Relaxed crystal structures

Cu7Cr8SbO32 (P-1), relaxed in r2SCAN+U:
{"group": "P-1", "cell": {"a": 7.979, "b": 8.306, "c": 9.778, "alpha": 101.84, "beta": 103.09, "gamma": 105.01}, "sites": [["Cu", "1a", 0, 0, 0], ["Cu", "1b", 0, 0, 0.5], ["Cu", "1e", 0.5, 0.5, 0], ["Cu", "2i", 0.2396, 0.7563, 0.4973], ["Cu", "2i", 0.2455, 0.7416, 0.9957], ["Cr", "2i", 0.0473, 0.2966, 0.3205], ["Cr", "2i", 0.0577, 0.2897, 0.82], ["Cr", "2i", 0.4424, 0.209, 0.178], ["Cr", "2i", 0.46, 0.194, 0.6837], ["Sb", "1h", 0.5, 0.5, 0.5], ["O", "2i", 0.013, 0.7818, 0.3646], ["O", "2i", 0.0297, 0.7585, 0.8606], ["O", "2i", 0.0881, 0.1351, 0.3746], ["O", "2i", 0.1015, 0.6593, 0.1195], ["O", "2i", 0.103, 0.1349, 0.884], ["O", "2i", 0.1037, 0.6487, 0.6129], ["O", "2i", 0.2436, 0.4619, 0.8781], ["O", "2i", 0.2498, 0.4714, 0.3855], ["O", "2i", 0.2598, 0.0373, 0.121], ["O", "2i", 0.2811, 0.0222, 0.627], ["O", "2i", 0.3842, 0.8521, 0.3799], ["O", "2i", 0.3933, 0.3615, 0.1168], ["O", "2i", 0.3944, 0.8366, 0.8788], ["O", "2i", 0.4049, 0.3583, 0.6203], ["O", "2i", 0.4656, 0.742, 0.1351], ["O", "2i", 0.4835, 0.7126, 0.6296]]}

Cu7MnCr8O32 (P-1), relaxed in r2SCAN+U:
{"group": "P-1", "cell": {"a": 7.856, "b": 7.924, "c": 10.287, "alpha": 107.04, "beta": 106.34, "gamma": 98.67}, "sites": [["Cu", "1a", 0, 0, 0], ["Cu", "1b", 0, 0, 0.5], ["Cu", "1e", 0.5, 0.5, 0], ["Cu", "2i", 0.2461, 0.7559, 0.4983], ["Cu", "2i", 0.2513, 0.75, 0.9987], ["Mn", "1h", 0.5, 0.5, 0.5], ["Cr", "2i", 0.1847, 0.4431, 0.1812], ["Cr", "2i", 0.1938, 0.445, 0.6811], ["Cr", "2i", 0.3078, 0.0613, 0.8162], ["Cr", "2i", 0.3104, 0.0517, 0.3138], ["O", "2i", 0.0017, 0.2538, 0.1079], ["O", "2i", 0.0115, 0.2565, 0.6076], ["O", "2i", 0.1294, 0.601, 0.1261], ["O", "2i", 0.1314, 0.6041, 0.6321], ["O", "2i", 0.1467, 0.1169, 0.8694], ["O", "2i", 0.1521, 0.1129, 0.3697], ["O", "2i", 0.232, 0.987, 0.6298], ["O", "2i", 0.234, 0.9819, 0.128], ["O", "2i", 0.2531, 0.5216, 0.3658], ["O", "2i", 0.2693, 0.5176, 0.8663], ["O", "2i", 0.3503, 0.3892, 0.1326], ["O", "2i", 0.3571, 0.3975, 0.6236], ["O", "2i", 0.3616, 0.8892, 0.3647], ["O", "2i", 0.363, 0.9011, 0.8679], ["O", "2i", 0.4951, 0.2469, 0.8922], ["O", "2i", 0.4999, 0.2312, 0.3879]]}

Cu7MnCr8O32 (P-1), relaxed in r2SCANh:
{"group": "P-1", "cell": {"a": 7.828, "b": 7.899, "c": 10.265, "alpha": 107.16, "beta": 106.48, "gamma": 98.52}, "sites": [["Cu", "1a", 0, 0, 0], ["Cu", "1b", 0, 0, 0.5], ["Cu", "1e", 0.5, 0.5, 0], ["Cu", "2i", 0.246, 0.7558, 0.4983], ["Cu", "2i", 0.251, 0.7507, 0.9986], ["Mn", "1h", 0.5, 0.5, 0.5], ["Cr", "2i", 0.1846, 0.4432, 0.1814], ["Cr", "2i", 0.1941, 0.4452, 0.6812], ["Cr", "2i", 0.3078, 0.0614, 0.8161], ["Cr", "2i", 0.3106, 0.0519, 0.3139], ["O", "2i", 0.0018, 0.2538, 0.1077], ["O", "2i", 0.0118, 0.2568, 0.6072], ["O", "2i", 0.1296, 0.6004, 0.1263], ["O", "2i", 0.1315, 0.6036, 0.6326], ["O", "2i", 0.1474, 0.1167, 0.8693], ["O", "2i", 0.1528, 0.113, 0.3695], ["O", "2i", 0.2313, 0.9865, 0.6296], ["O", "2i", 0.2337, 0.9817, 0.1282], ["O", "2i", 0.2534, 0.5221, 0.3659], ["O", "2i", 0.2703, 0.5186, 0.8666], ["O", "2i", 0.3496, 0.3893, 0.133], ["O", "2i", 0.3569, 0.3983, 0.624], ["O", "2i", 0.3613, 0.8899, 0.3646], ["O", "2i", 0.363, 0.9018, 0.8675], ["O", "2i", 0.4952, 0.2467, 0.8927], ["O", "2i", 0.4999, 0.7691, 0.6118]]}

Cu7InCr8O32 (P-1), relaxed in r2SCAN+U:
{"group": "P-1", "cell": {"a": 7.907, "b": 7.953, "c": 10.292, "alpha": 106.72, "beta": 106.2, "gamma": 99.14}, "sites": [["Cu", "1a", 0, 0, 0], ["Cu", "1b", 0, 0, 0.5], ["Cu", "1e", 0.5, 0.5, 0], ["Cu", "2i", 0.242, 0.7584, 0.4991], ["Cu", "2i", 0.2548, 0.7505, 0.9973], ["In", "1h", 0.5, 0.5, 0.5], ["Cr", "2i", 0.1829, 0.4411, 0.1794], ["Cr", "2i", 0.1933, 0.4443, 0.6821], ["Cr", "2i", 0.3066, 0.0609, 0.817], ["Cr", "2i", 0.3096, 0.0494, 0.3121], ["O", "2i", 0.0011, 0.2533, 0.1063], ["O", "2i", 0.0132, 0.2568, 0.6087], ["O", "2i", 0.1302, 0.5987, 0.1242], ["O", "2i", 0.1327, 0.6022, 0.6315], ["O", "2i", 0.1463, 0.1143, 0.8717], ["O", "2i", 0.154, 0.1124, 0.368], ["O", "2i", 0.2304, 0.988, 0.6315], ["O", "2i", 0.2337, 0.9804, 0.1281], ["O", "2i", 0.2498, 0.5216, 0.3658], ["O", "2i", 0.2679, 0.5173, 0.8656], ["O", "2i", 0.348, 0.388, 0.1331], ["O", "2i", 0.3589, 0.3962, 0.6244], ["O", "2i", 0.3586, 0.8877, 0.3639], ["O", "2i", 0.3612, 0.9001, 0.868], ["O", "2i", 0.4932, 0.2454, 0.8925], ["O", "2i", 0.4977, 0.7709, 0.6133]]}

Cu7InCr8O32 (P-1), relaxed in r2SCANh:
{"group": "P-1", "cell": {"a": 7.949, "b": 8.47, "c": 9.772, "alpha": 100.3, "beta": 105.02, "gamma": 105.9}, "sites": [["Cu", "1a", 0, 0, 0], ["Cu", "1b", 0, 0, 0.5], ["Cu", "1e", 0.5, 0.5, 0], ["Cu", "2i", 0.25, 0.7503, 0.4944], ["Cu", "2i", 0.2556, 0.7513, 0.9973], ["In", "1h", 0.5, 0.5, 0.5], ["Cr", "2i", 0.0399, 0.294, 0.3207], ["Cr", "2i", 0.05, 0.2994, 0.8271], ["Cr", "2i", 0.4431, 0.1913, 0.6809], ["Cr", "2i", 0.4472, 0.2078, 0.1818], ["O", "2i", 0.0288, 0.7567, 0.3562], ["O", "2i", 0.041, 0.7676, 0.8609], ["O", "2i", 0.0909, 0.1426, 0.3815], ["O", "2i", 0.093, 0.1417, 0.8824], ["O", "2i", 0.1065, 0.6572, 0.1109], ["O", "2i", 0.1117, 0.658, 0.6143], ["O", "2i", 0.2283, 0.4675, 0.3741], ["O", "2i", 0.2428, 0.4679, 0.8899], ["O", "2i", 0.2531, 0.022, 0.6123], ["O", "2i", 0.2562, 0.0428, 0.1228], ["O", "2i", 0.3959, 0.352, 0.6323], ["O", "2i", 0.3994, 0.8434, 0.8787], ["O", "2i", 0.3999, 0.8465, 0.3829], ["O", "2i", 0.4061, 0.3622, 0.1214], ["O", "2i", 0.4714, 0.7261, 0.6289], ["O", "2i", 0.4809, 0.7586, 0.1378]]}

Cu7Cr8SnO32 (P-1), relaxed in r2SCAN+U:
{"group": "P-1", "cell": {"a": 7.959, "b": 8.387, "c": 9.782, "alpha": 100.84, "beta": 104.26, "gamma": 105.2}, "sites": [["Cu", "1a", 0, 0, 0], ["Cu", "1b", 0, 0, 0.5], ["Cu", "1e", 0.5, 0.5, 0], ["Cu", "2i", 0.2442, 0.7515, 0.4958], ["Cu", "2i", 0.2515, 0.7456, 0.9959], ["Cr", "2i", 0.0442, 0.2938, 0.3199], ["Cr", "2i", 0.0524, 0.2967, 0.8235], ["Cr", "2i", 0.4458, 0.2087, 0.1816], ["Cr", "2i", 0.4514, 0.1929, 0.6823], ["Sn", "1h", 0.5, 0.5, 0.5], ["O", "2i", 0.0233, 0.7658, 0.3609], ["O", "2i", 0.0359, 0.7648, 0.8617], ["O", "2i", 0.0914, 0.138, 0.3773], ["O", "2i", 0.0974, 0.139, 0.8827], ["O", "2i", 0.105, 0.6557, 0.1144], ["O", "2i", 0.1078, 0.6534, 0.6138], ["O", "2i", 0.2403, 0.4675, 0.3773], ["O", "2i", 0.242, 0.4663, 0.8833], ["O", "2i", 0.2587, 0.041, 0.1247], ["O", "2i", 0.268, 0.0234, 0.6213], ["O", "2i", 0.3918, 0.849, 0.3822], ["O", "2i", 0.3966, 0.8414, 0.8779], ["O", "2i", 0.3993, 0.3552, 0.6249], ["O", "2i", 0.3991, 0.3619, 0.1198], ["O", "2i", 0.4726, 0.7175, 0.6264], ["O", "2i", 0.4747, 0.7493, 0.1361]]}

Cu7ZnCr8O32 (P-1), relaxed in r2SCAN+U:
{"group": "P-1", "cell": {"a": 7.833, "b": 7.893, "c": 10.277, "alpha": 107.06, "beta": 106.48, "gamma": 98.39}, "sites": [["Cu", "1a", 0, 0, 0], ["Cu", "1b", 0, 0, 0.5], ["Cu", "1e", 0.5, 0.5, 0], ["Cu", "2i", 0.248, 0.7537, 0.4983], ["Cu", "2i", 0.2507, 0.7499, 0.9988], ["Zn", "1h", 0.5, 0.5, 0.5], ["Cr", "2i", 0.1875, 0.4426, 0.1824], ["Cr", "2i", 0.1938, 0.4458, 0.6804], ["Cr", "2i", 0.3083, 0.0608, 0.8158], ["Cr", "2i", 0.3097, 0.0552, 0.3149], ["O", "2i", 0.0029, 0.2545, 0.1089], ["O", "2i", 0.011, 0.2574, 0.6075], ["O", "2i", 0.13, 0.6057, 0.6323], ["O", "2i", 0.1311, 0.6017, 0.1281], ["O", "2i", 0.1465, 0.117, 0.8688], ["O", "2i", 0.1491, 0.114, 0.369], ["O", "2i", 0.2332, 0.9862, 0.6293], ["O", "2i", 0.2344, 0.9832, 0.1287], ["O", "2i", 0.2586, 0.5198, 0.3675], ["O", "2i", 0.2691, 0.5173, 0.8659], ["O", "2i", 0.3514, 0.3869, 0.1315], ["O", "2i", 0.3571, 0.3986, 0.6226], ["O", "2i", 0.3631, 0.8927, 0.3661], ["O", "2i", 0.3642, 0.9001, 0.868], ["O", "2i", 0.4954, 0.2466, 0.8912], ["O", "2i", 0.4979, 0.2369, 0.3893]]}

Cu7NiCr8O32 (P-1), relaxed in r2SCAN+U:
{"group": "P-1", "cell": {"a": 7.809, "b": 7.89, "c": 10.255, "alpha": 107.07, "beta": 106.3, "gamma": 98.44}, "sites": [["Cu", "1a", 0, 0, 0], ["Cu", "1b", 0, 0, 0.5], ["Cu", "1e", 0.5, 0.5, 0], ["Cu", "2i", 0.2488, 0.7532, 0.4977], ["Cu", "2i", 0.2506, 0.7498, 0.9985], ["Ni", "1h", 0.5, 0.5, 0.5], ["Cr", "2i", 0.1879, 0.4425, 0.1826], ["Cr", "2i", 0.1953, 0.4476, 0.6787], ["Cr", "2i", 0.3091, 0.0559, 0.3151], ["Cr", "2i", 0.3087, 0.0612, 0.8152], ["O", "2i", 0.0026, 0.2544, 0.1095], ["O", "2i", 0.0129, 0.2588, 0.6068], ["O", "2i", 0.1287, 0.6074, 0.6323], ["O", "2i", 0.131, 0.6018, 0.1285], ["O", "2i", 0.1464, 0.1176, 0.8684], ["O", "2i", 0.1472, 0.1137, 0.3689], ["O", "2i", 0.2341, 0.9864, 0.6285], ["O", "2i", 0.2345, 0.9838, 0.1286], ["O", "2i", 0.2602, 0.5194, 0.3679], ["O", "2i", 0.2705, 0.5177, 0.8643], ["O", "2i", 0.3515, 0.3865, 0.1305], ["O", "2i", 0.3594, 0.4038, 0.6187], ["O", "2i", 0.3631, 0.8934, 0.3663], ["O", "2i", 0.3646, 0.9007, 0.8677], ["O", "2i", 0.4962, 0.2471, 0.8907], ["O", "2i", 0.4968, 0.2384, 0.3899]]}

Cu7Cr8VO32 (P-1), relaxed in r2SCAN+U:
{"group": "P-1", "cell": {"a": 7.812, "b": 7.903, "c": 10.232, "alpha": 106.82, "beta": 105.99, "gamma": 98.77}, "sites": [["Cu", "1a", 0, 0, 0], ["Cu", "1b", 0, 0, 0.5], ["Cu", "1e", 0.5, 0.5, 0], ["Cu", "2i", 0.2444, 0.753, 0.4985], ["Cu", "2i", 0.2534, 0.7501, 0.9961], ["Cr", "2i", 0.1864, 0.441, 0.1812], ["Cr", "2i", 0.1961, 0.4505, 0.6775], ["Cr", "2i", 0.3067, 0.0547, 0.3139], ["Cr", "2i", 0.3091, 0.0608, 0.8156], ["V", "1h", 0.5, 0.5, 0.5], ["O", "2i", 0.002, 0.2549, 0.11], ["O", "2i", 0.0174, 0.2598, 0.606], ["O", "2i", 0.1277, 0.61, 0.6316], ["O", "2i", 0.1309, 0.6012, 0.1285], ["O", "2i", 0.1445, 0.1109, 0.3668], ["O", "2i", 0.1464, 0.1154, 0.8701], ["O", "2i", 0.2347, 0.9838, 0.1288], ["O", "2i", 0.2358, 0.9873, 0.6298], ["O", "2i", 0.2654, 0.5193, 0.3693], ["O", "2i", 0.2734, 0.5181, 0.8623], ["O", "2i", 0.3486, 0.3852, 0.1279], ["O", "2i", 0.3611, 0.8936, 0.3666], ["O", "2i", 0.3657, 0.4152, 0.6104], ["O", "2i", 0.3655, 0.8999, 0.8678], ["O", "2i", 0.4947, 0.2427, 0.3929], ["O", "2i", 0.4961, 0.2456, 0.8899]]}
